Relaxed structures: I4/mmm In(101) on Pm-3m Ti3AlN(111)

3 cells of In(101) on 1 of Ti3AlN(111), with [13-1] along [10-1]; the film is strained by +1.5% and +0.8% in the plane and −1.8% along its normal. The learned potential PET-MAD placed the film on the substrate, for up to three pairs of terminations. DFT then relaxed up to 6 Å on each side of the interface, with the rest of the substrate held and the rest of the film rigid, and the same atoms of each slab alone.

The interface (Al5In15N5Ti15), relaxed in r2SCAN+rVV10:
40
Lattice="5.8119 0 0 -2.9059 5.0332 0 0 0 38.4" pbc="T T F"
N 0.003 0.003 7.478
Ti 2.907 3.345 8.346
Ti 1.464 0.846 8.352
Ti 4.35 0.847 8.352
Al 0.004 3.359 8.455
N 2.908 1.681 9.58
Al 0.003 0.004 10.804
Ti 2.911 0.003 10.787
Ti -1.451 2.52 10.782
Ti 1.456 2.522 10.79
N 0.001 3.356 11.973
Al 2.913 1.676 13.144
Ti -0.007 1.681 13.165
Ti -1.452 4.191 13.155
Ti 1.451 4.192 13.17
N -2.891 5.03 14.343
Ti 4.374 0.837 15.514
Ti 1.488 0.853 15.488
Ti 2.931 3.331 15.49
Al 0.012 3.362 15.596
N 2.931 1.673 16.732
Al -2.797 5.015 17.703
Ti -1.39 2.487 17.927
Ti 1.495 2.589 17.886
Ti 3.026 0.026 17.965
In 5.28 0.281 20.271
In 2.693 1.855 20.37
In -0.123 3.445 20.351
In -2.815 5.004 23.13
In 2.975 1.675 23.243
In 0.043 3.353 23.248
In 1.968 0.022 25.791
In -0.938 1.699 25.791
In 1.968 3.377 25.791
In 1.012 1.673 28.365
In -1.894 3.351 28.365
In 1.012 5.029 28.365
In 2.961 1.665 31.043
In 0.055 3.343 31.043
In -2.851 5.021 31.043

The strained slab of I4/mmm In(101) alone (In15), relaxed in r2SCAN+rVV10:
15
Lattice="5.8119 0 0 -2.9059 5.0332 0 0 0 24" pbc="T T F"
In 3.967 0.117 6.69
In 1.061 1.795 6.69
In -1.845 3.473 6.69
In 0.082 0.078 9.403
In 2.988 1.756 9.403
In 0.082 3.433 9.403
In 2.036 0.086 11.986
In -0.87 1.764 11.986
In 2.036 3.442 11.986
In 3.986 0.06 14.56
In 1.08 1.738 14.56
In -1.826 3.416 14.56
In 0.123 0.052 17.238
In 3.029 1.73 17.238
In 0.123 3.408 17.238

The interface (Al5In15N5Ti15), relaxed in r2SCAN+rVV10:
40
Lattice="5.8119 0 0 -2.9059 5.0332 0 0 0 35.84" pbc="T T F"
Al 2.914 1.683 6.505
Ti 0.007 1.688 6.682
Ti -1.438 4.198 6.687
Ti 1.454 4.198 6.679
N 0.001 0.005 7.82
Ti 1.453 0.842 8.992
Ti 4.362 0.842 8.996
Al 0.005 3.36 8.983
Ti 2.91 3.359 8.993
N 2.907 1.678 10.163
Al 0 0 11.343
Ti 2.906 0 11.343
Ti -1.453 2.517 11.343
Ti 1.453 2.517 11.343
N -0.002 3.367 12.531
Ti -0.011 1.687 13.709
Al 2.899 1.694 13.73
Ti -1.47 4.207 13.713
Ti 1.451 4.211 13.717
N -0.008 0.028 14.937
Al -0.011 3.38 15.974
Ti 4.387 0.845 16.177
Ti 1.39 0.853 16.186
Ti 2.889 3.448 16.19
N 2.896 1.711 17
In -0.035 0.087 18.75
In -0.009 3.456 18.861
In 2.882 1.764 19.24
In 5.756 0.084 21.803
In -0.063 3.475 22.052
In 2.836 1.813 22.233
In 1.791 0.32 24.762
In -1.115 1.998 24.762
In 1.791 3.675 24.762
In 3.741 0.294 27.337
In 0.835 1.972 27.337
In -2.071 3.649 27.337
In -0.122 0.286 30.015
In 2.784 1.964 30.015
In -0.122 3.642 30.015
